Relaxed structures: I4/mmm Y2BiO2(103) on Fm-3m Cu(100)

2 cells of Y2BiO2(103) on 11 of Cu(100), with [010] along [01-2]; the film is strained by +4.5% and −1.7% in the plane and −1.2% along its normal. The learned potential PET-MAD placed the film on the substrate, for up to three pairs of terminations. DFT then relaxed up to 6 Å on each side of the interface, with the rest of the substrate held and the rest of the film rigid, and the same atoms of each slab alone.

The interface (8 Bi, 77 Cu, 16 O and 16 Y atoms), relaxed in r2SCAN+rVV10:
117
Lattice="2.5239 7.5718 0 -7.5718 5.0479 0 0 0 35.84" pbc="T T F"
Cu -2.524 2.523 6.713
Cu 0 2.523 6.713
Cu -5.048 5.047 6.713
Cu -2.524 5.047 6.713
Cu 0 5.047 6.713
Cu -5.048 7.571 6.713
Cu -2.524 7.57 6.713
Cu 0 7.57 6.713
Cu 2.524 7.571 6.713
Cu -5.048 10.095 6.713
Cu -2.524 10.095 6.713
Cu -1.263 1.261 8.431
Cu -3.787 3.784 8.431
Cu -1.263 3.784 8.431
Cu 1.261 3.784 8.431
Cu -6.311 6.308 8.431
Cu -3.787 6.308 8.431
Cu -1.263 6.308 8.431
Cu 1.261 6.308 8.431
Cu -3.787 8.832 8.431
Cu -1.263 8.832 8.431
Cu -3.787 11.356 8.431
Cu 0.001 0.001 10.209
Cu -2.523 2.525 10.209
Cu 0.001 2.525 10.209
Cu -5.047 5.049 10.209
Cu -2.523 5.049 10.209
Cu 0.001 5.049 10.209
Cu -5.047 7.573 10.209
Cu -2.523 7.573 10.209
Cu 0.001 7.573 10.209
Cu -5.047 10.097 10.209
Cu -2.523 10.097 10.209
Cu -1.262 1.262 11.963
Cu -3.786 3.786 11.963
Cu -1.262 3.786 11.963
Cu 1.262 3.786 11.963
Cu -6.31 6.31 11.963
Cu -3.786 6.31 11.963
Cu -1.262 6.31 11.963
Cu 1.262 6.31 11.963
Cu -3.786 8.834 11.963
Cu -1.262 8.834 11.963
Cu -3.786 11.358 11.963
Cu -5.051 7.554 13.75
Cu -2.537 7.587 13.745
Cu -5.036 10.108 13.736
Cu -2.523 2.531 13.757
Cu -0.01 2.517 13.769
Cu -5.054 5.038 13.751
Cu -2.544 5.022 13.751
Cu -0.01 5.024 13.756
Cu -7.558 5.065 13.756
Cu 0.011 7.595 13.76
Cu -2.514 10.127 13.763
Cu -1.288 6.295 15.441
Cu -3.821 6.27 15.529
Cu 1.312 6.318 15.476
Cu -6.286 8.792 15.496
Cu -3.803 8.891 15.509
Cu -1.246 8.912 15.51
Cu -1.23 1.276 15.607
Cu -1.334 3.732 15.584
Cu -6.305 6.291 15.577
Cu -3.777 11.383 15.586
Cu -3.815 3.825 15.669
Cu 0.008 5.03 17.058
Cu -2.498 7.621 17.063
Cu -0.022 7.493 17.175
Cu -4.941 7.609 17.294
Cu -5.155 10.068 17.337
Cu -2.555 2.493 17.387
Cu 0.062 2.55 17.387
Cu -2.483 5.143 17.386
Cu 2.466 7.557 17.389
Cu -2.618 10.107 17.423
Cu -5.091 5.087 17.47
O -0.839 9.534 19.244
O -2.209 5.673 19.342
Bi -4.148 11.001 19.647
Bi -5.62 6.952 19.732
Y -0.149 4.995 19.839
Y -1.365 1.233 19.881
Y -2.183 7.835 19.869
Y -3.472 4.032 20.037
O -0.195 7.135 20.508
O -1.444 3.352 20.583
O -0.893 1.028 22.029
O 0.412 4.816 21.974
Y -1.004 3.199 22.717
Y -6.488 5.393 22.73
Y 0.244 6.964 22.682
Y -5.206 9.171 22.725
Bi -3.008 6.144 22.883
Bi -1.756 9.906 22.881
O -6.59 7.537 23.382
O -5.333 11.314 23.375
O -6.177 5.253 24.907
O -4.915 9.038 24.907
Bi -2.183 1.591 25.517
Bi -0.921 5.377 25.517
Y -4.205 4.553 25.56
Y -6.315 7.405 25.581
Y -2.943 8.339 25.56
Y -5.053 11.191 25.581
O -4.317 6.704 26.256
O -3.055 10.49 26.256
O -3.929 4.452 27.803
O -2.667 8.238 27.803
Bi 0.036 0.725 28.391
Bi 1.298 4.511 28.391
Y -4.036 6.59 28.386
Y -2.774 10.376 28.386
Y -1.99 3.799 28.56
Y -0.728 7.585 28.56
O -2.1 5.94 29.205
O -0.838 9.726 29.205

The strained slab of I4/mmm Y2BiO2(103) alone (8 Bi, 16 O and 16 Y atoms), relaxed in r2SCAN+rVV10:
40
Lattice="2.5239 7.5718 0 -7.5718 5.0479 0 0 0 24" pbc="T T F"
O -1.935 5.607 6.944
O -0.672 9.393 6.943
Y -3.298 3.951 7.594
Y -2.035 7.737 7.595
Y -1.249 1.171 7.742
Y 0.012 4.957 7.743
Bi -5.349 7.058 7.723
Bi -4.085 10.839 7.728
O -1.355 3.308 8.334
O -0.091 7.094 8.333
O -0.923 1.046 9.869
O 0.339 4.832 9.869
Y -1.037 3.197 10.565
Y -6.501 5.402 10.579
Bi -3.047 6.182 10.64
Y 0.225 6.983 10.565
Y -5.239 9.188 10.579
Bi -1.787 9.968 10.636
O -6.65 7.556 11.266
O -5.388 11.342 11.266
O -6.176 5.257 12.756
O -4.915 9.043 12.756
Bi -2.182 1.596 13.365
Y -4.204 4.558 13.408
Bi -0.921 5.382 13.365
Y -6.315 7.41 13.429
Y -2.942 8.344 13.408
Y -5.053 11.196 13.429
O -4.316 6.709 14.104
O -3.054 10.495 14.104
O -3.928 4.457 15.651
O -2.666 8.243 15.651
Bi 0.037 0.73 16.239
Bi 1.299 4.516 16.239
Y -4.035 6.595 16.235
Y -2.773 10.381 16.235
Y -1.989 3.804 16.408
Y -0.727 7.59 16.408
O -2.099 5.945 17.054
O -0.837 9.731 17.054
